Relaxed surfaces of Ti8Mo2Ir (C2/m)

Miller indices refer to the conventional cell with roughly a = 14.9 Å, b = 4.6 Å, c = 5.2 Å, beta = 91.4°. A slab's termination, or an adsorbate's site, needn't be the most stable one. Unless it was free, the lattice is the bulk crystal's, which may come from another functional.

A (010) slab (4 Ir, 8 Mo and 32 Ti atoms), relaxed in r2SCAN:
44
Lattice="5.221 0 0 -0.4619 14.9106 0 0 0 21.5431" pbc="T T F"
Ti 3.886 5.29 7.192
Ti 0.873 9.62 7.192
Ti 2.197 1.334 7.393
Ti 2.562 13.577 7.393
Ti 4.808 2.606 7.47
Mo 1.764 4.045 7.531
Ti 1.169 6.731 7.496
Ti 3.59 8.18 7.496
Mo 2.995 10.866 7.531
Ti -0.049 12.305 7.47
Ir 0 0 7.683
Mo 3.251 3.409 9.621
Ti 0.242 4.765 9.574
Ti 2.778 6.139 9.557
Ir -0.231 7.455 9.593
Ti 1.981 8.772 9.557
Ti 4.517 10.146 9.574
Mo 1.508 11.502 9.621
Ti 3.783 0.71 9.666
Ti 1.094 2.094 9.685
Ti 3.665 12.817 9.685
Ti 0.976 14.201 9.666
Mo 1.739 4.046 11.922
Ti 3.896 5.361 11.859
Ti 1.207 6.746 11.877
Ti 3.552 8.165 11.877
Ti 0.863 9.549 11.859
Mo 3.02 10.864 11.922
Ir 0 0 11.95
Ti 2.212 1.316 11.986
Ti 4.748 2.69 11.969
Ti 0.011 12.22 11.969
Ti 2.547 13.594 11.986
Ir -0.231 7.455 13.86
Ti 3.821 0.724 14.047
Mo 3.226 3.411 14.012
Mo 1.533 11.5 14.012
Ti 0.938 14.186 14.047
Ti 0.182 4.849 14.073
Ti 2.793 6.121 14.15
Ti 1.966 8.789 14.15
Ti 4.577 10.061 14.073
Ti 1.104 2.165 14.351
Ti 3.656 12.745 14.351

A (010) slab with O added as an adsorbate (4 Ir, 8 Mo, 1 O and 32 Ti atoms), relaxed in r2SCAN with the first 22 atoms held:
45
Lattice="5.221 0 0 -0.4619 14.9106 0 0 0 21.5431" pbc="T T F"
Ti 3.886 5.29 5.942
Ti 0.873 9.62 5.942
Ti 2.197 1.334 6.143
Ti 2.562 13.577 6.143
Ti 4.808 2.606 6.22
Ti 1.169 6.731 6.246
Ti 3.59 8.18 6.246
Ti -0.049 12.305 6.22
Mo 1.764 4.045 6.281
Mo 2.995 10.866 6.281
Ir 0 0 6.433
Ti 0.242 4.765 8.324
Ti 2.778 6.139 8.307
Ir -0.231 7.455 8.343
Ti 1.981 8.772 8.307
Ti 4.517 10.146 8.324
Ti 3.783 0.71 8.416
Ti 1.094 2.094 8.435
Mo 3.251 3.409 8.371
Mo 1.508 11.502 8.371
Ti 3.665 12.817 8.435
Ti 0.976 14.201 8.416
Ti 3.906 5.368 10.608
Ti 1.212 6.746 10.614
Ti 3.545 8.17 10.625
Ti 0.865 9.538 10.604
Ir 0.004 0.002 10.673
Ti 2.23 1.297 10.728
Ti 4.764 2.681 10.716
Mo 1.757 4.045 10.66
Mo 2.992 10.868 10.685
Ti -0.011 12.233 10.725
Ti 2.538 13.601 10.765
Ir -0.219 7.442 12.608
Mo 1.415 11.469 12.749
Mo 3.239 3.436 12.754
Ti 0.205 4.868 12.819
Ti 4.561 10.015 12.822
Ti 3.846 0.674 12.936
Ti 2.797 6.148 12.887
Ti 1.969 8.801 12.911
Ti 0.838 14.177 12.889
Ti 1.17 2.214 13.019
Ti 3.644 12.685 13.175
O 4.419 14.307 13.917

A (10-1) slab (10 Ir, 20 Mo and 80 Ti atoms), relaxed in r2SCAN:
110
Lattice="9.1241 0 0 0 15.6517 0 0 0 27.1346" pbc="T T F"
Ti 2.073 13.204 7.739
Ti 7.051 13.206 7.741
Ir 0 0.037 7.77
Mo 9.122 11.312 8.079
Mo 4.563 11.474 8.15
Ti 2.251 9.069 8.161
Ti 6.872 9.068 8.162
Ti 4.562 6.883 8.479
Ti 9.123 6.862 8.462
Ti 6.826 4.671 8.647
Ti 0.003 2.423 8.67
Ti 2.298 4.674 8.652
Ti 4.559 2.484 8.79
Ti 2.23 0.288 8.932
Ti 6.894 0.291 8.93
Ti 4.562 13.715 9.013
Ti 0 13.823 9.268
Ti 4.562 9.383 9.408
Ti 0 9.354 9.477
Mo 2.272 11.474 9.469
Mo 6.852 11.474 9.471
Ir 2.28 7.079 9.793
Ir 6.844 7.078 9.793
Ti 0.001 4.799 10.102
Mo 2.294 2.702 10.222
Mo 6.83 2.702 10.217
Ti 4.562 4.824 10.173
Ti 4.562 0.371 10.576
Ti 0.001 0.437 10.65
Ti 2.336 13.88 10.781
Ti 6.789 13.881 10.785
Ti 4.563 11.694 11.048
Ti 2.299 9.439 11.12
Ti 6.824 9.44 11.12
Ti 9.123 11.672 11.099
Ti 0.002 7.279 11.371
Ti 4.56 7.308 11.386
Ti 2.276 5.113 11.532
Ti 6.849 5.101 11.524
Mo 0.001 2.81 11.827
Ti 2.297 0.767 11.919
Ti 6.828 0.769 11.914
Mo 4.56 2.814 11.851
Ir 4.565 14.102 12.343
Ir 9.122 14.103 12.368
Mo 0.004 9.708 12.752
Mo 4.558 9.705 12.755
Ti 2.284 11.743 12.769
Ti 6.841 11.734 12.779
Ti 2.281 7.334 13.089
Ti 6.843 7.318 13.073
Ti 4.568 5.196 13.234
Ti 9.118 5.184 13.225
Ti 2.283 3.033 13.541
Ti 6.841 3.033 13.53
Ti 0.002 0.824 13.605
Ti 4.56 0.824 13.594
Ti 2.275 14.313 13.901
Ti 6.849 14.324 13.909
Ti 4.562 12.175 14.046
Ti 0 12.191 14.062
Ti 0.002 7.775 14.355
Ti 4.559 7.766 14.366
Mo 2.286 9.803 14.379
Mo 6.839 9.801 14.383
Ir 2.278 5.407 14.791
Ir 6.846 5.406 14.766
Ti 0.015 3.088 15.22
Ti 4.546 3.09 15.216
Mo 2.283 1.043 15.284
Mo 6.842 1.047 15.308
Ti 4.568 14.396 15.603
Ti 9.118 14.408 15.611
Ti 2.284 12.201 15.749
Ti 6.841 12.23 15.763
Ti 6.844 7.837 16.035
Ti 0.019 10.069 16.015
Ti 4.544 10.069 16.015
Ti 2.28 7.815 16.087
Ti 0.054 5.628 16.349
Ti 4.507 5.629 16.354
Ti 6.842 3.42 16.484
Ti 2.281 3.486 16.558
Mo 0.013 1.155 16.918
Mo 4.549 1.155 16.912
Ti 2.281 14.685 16.962
Ti 6.842 14.709 17.033
Ir -0.001 12.43 17.342
Ir 4.563 12.43 17.341
Mo 4.571 8.035 17.665
Mo 9.115 8.035 17.664
Ti 2.281 10.125 17.727
Ti 6.843 10.155 17.658
Ti 6.843 5.686 17.867
Ti 2.281 5.794 18.122
Ti 4.613 3.569 18.203
Ti 9.073 3.566 18.204
Ti 2.284 1.373 18.344
Ti 6.84 1.434 18.464
Ti 0.017 14.838 18.488
Ti 4.545 14.835 18.483
Ti 2.281 12.626 18.656
Ti 6.844 12.647 18.673
Mo 2.281 8.034 18.985
Ti 4.592 10.44 18.974
Ti 9.095 10.441 18.973
Mo 6.845 8.196 19.056
Ir 6.844 3.82 19.364
Ti 4.77 6.305 19.395
Ti 8.916 6.303 19.394

A (711) slab (6 Ir, 12 Mo and 48 Ti atoms), relaxed in r2SCAN:
66
Lattice="6.9334 0 0 3.3989 14.2769 0 0 0 25.2455" pbc="T T F"
Ti 2.663 2.261 7.595
Ti 7.702 4.772 7.643
Mo 5.132 7.001 7.985
Ti 2.975 9.403 8.011
Ti 6.999 2.158 8.183
Ti 7.892 11.699 8.18
Ti 4.951 4.307 8.492
Ti 7.194 9.083 8.508
Ir 5.576 14.042 8.469
Mo 2.662 6.828 8.648
Ti 5.234 11.372 8.94
Ti 10.079 13.619 9.177
Ti 4.573 1.584 9.299
Mo 2.27 4.023 9.472
Ti 6.947 6.457 9.643
Ti 4.842 8.639 9.84
Ir 9.541 10.989 9.943
Ti 7.315 13.34 10.103
Ti 1.873 1.331 10.298
Mo 6.581 3.719 10.328
Ti 4.299 6.1 10.471
Ti 2.176 8.357 10.691
Ti 6.999 10.67 10.902
Mo 6.197 1.058 11.234
Ti 4.93 12.91 11.207
Ti 3.951 3.459 11.391
Ti 1.942 5.697 11.648
Ir 6.568 8.074 11.763
Ti 4.325 10.424 11.822
Ti 9.228 12.617 12.059
Mo 3.602 0.772 12.202
Ti 1.219 3.217 12.231
Ti 6.166 5.421 12.496
Ti 4.003 7.74 12.749
Ti 8.95 9.944 13.014
Mo 6.568 12.389 13.043
Ti 0.941 0.544 13.187
Ti 5.845 2.737 13.423
Ir 3.601 5.087 13.483
Ti 8.227 7.464 13.598
Ti 6.219 9.702 13.855
Ti 5.239 0.251 14.039
Mo 3.972 12.103 14.011
Ti 3.171 2.492 14.344
Ti 7.993 4.804 14.555
Ti 5.87 7.061 14.774
Mo 3.589 9.443 14.918
Ti 8.297 11.83 14.948
Ti 6.253 14.098 15.142
Ir 0.628 2.172 15.302
Ti 5.327 4.523 15.406
Ti 3.222 6.704 15.602
Mo 7.899 9.138 15.773
Ti 5.597 11.577 15.946
Ti 3.49 13.819 16.069
Ti 4.935 1.789 16.306
Mo 7.507 6.333 16.597
Ti 2.975 4.078 16.737
Ti 5.218 8.854 16.753
Ir 7.993 13.396 16.776
Ti 2.277 1.462 17.065
Ti 3.17 11.003 17.062
Ti 7.194 3.758 17.235
Mo 5.037 6.161 17.261
Ti 2.468 8.39 17.603
Ti 7.506 10.9 17.65

A (801) slab (6 Ir, 12 Mo and 48 Ti atoms), relaxed in r2SCAN with the first 26 atoms held:
66
Lattice="4.5621 0 0 2.281 22.3926 0 0 0 24.7142" pbc="T T F"
Ti 2.281 8.995 10.404
Ti 4.562 10.678 10.411
Ti 4.562 7.695 10.827
Ti 2.281 5.994 10.857
Ir 4.562 4.446 11.043
Ti 2.281 2.899 11.23
Ti 4.562 1.198 11.26
Ti 2.281 20.608 11.675
Ti 4.562 22.291 11.683
Mo 2.281 17.266 11.937
Mo 4.562 18.943 11.888
Ti 2.281 13.918 12.142
Ti 4.562 15.601 12.149
Ti 2.281 10.917 12.595
Ti 4.562 12.619 12.565
Ir 4.562 9.37 12.782
Ti 4.562 6.121 12.998
Ti 2.281 7.822 12.968
Ti 4.562 3.138 13.414
Ti 2.281 4.821 13.421
Mo 2.281 1.473 13.626
Mo 2.281 22.189 13.675
Ti 2.281 18.841 13.881
Ti 4.562 20.524 13.888
Ti 2.281 15.84 14.334
Ti 4.562 17.542 14.303
Ti 4.562 18.326 7.497
Ti 2.281 20.496 7.489
Ti 4.562 15.448 7.837
Ir 2.281 16.884 7.838
Ti 2.281 13.658 7.95
Ti 4.562 12.372 8.049
Ti 2.281 10.676 8.277
Mo 2.281 7.363 8.633
Mo 4.562 8.843 8.585
Ti 2.281 4.032 8.686
Ti 4.562 5.733 8.765
Ti 4.562 2.806 9.073
Ti 2.281 1.003 9.168
Ti 2.281 18.747 9.446
Ti 4.562 20.38 9.357
Ir 2.281 21.894 9.442
Ti 2.281 15.619 9.968
Ti 4.562 17.315 9.983
Mo 4.562 13.971 10.099
Mo 2.281 12.303 10.209
Ir 4.562 14.299 14.527
Ti 2.281 12.749 14.721
Ti 4.562 11.075 14.767
Ti 2.281 9.658 15.097
Ti 4.562 8.021 15.18
Mo 4.562 4.756 15.306
Mo 2.281 6.392 15.431
Ti 2.281 3.1 15.588
Ti 4.562 1.405 15.733
Ti 2.281 0.123 15.893
Ir 4.562 19.272 16.014
Ti 2.281 20.723 15.988
Ti 2.281 17.741 16.379
Ti 4.562 15.913 16.517
Ti 4.562 12.998 16.807
Mo 2.281 11.321 16.888
Ti 2.281 14.708 16.877
Mo 4.562 9.892 16.966
Ti 4.562 6.031 17.2
Ti 2.281 8.097 17.222
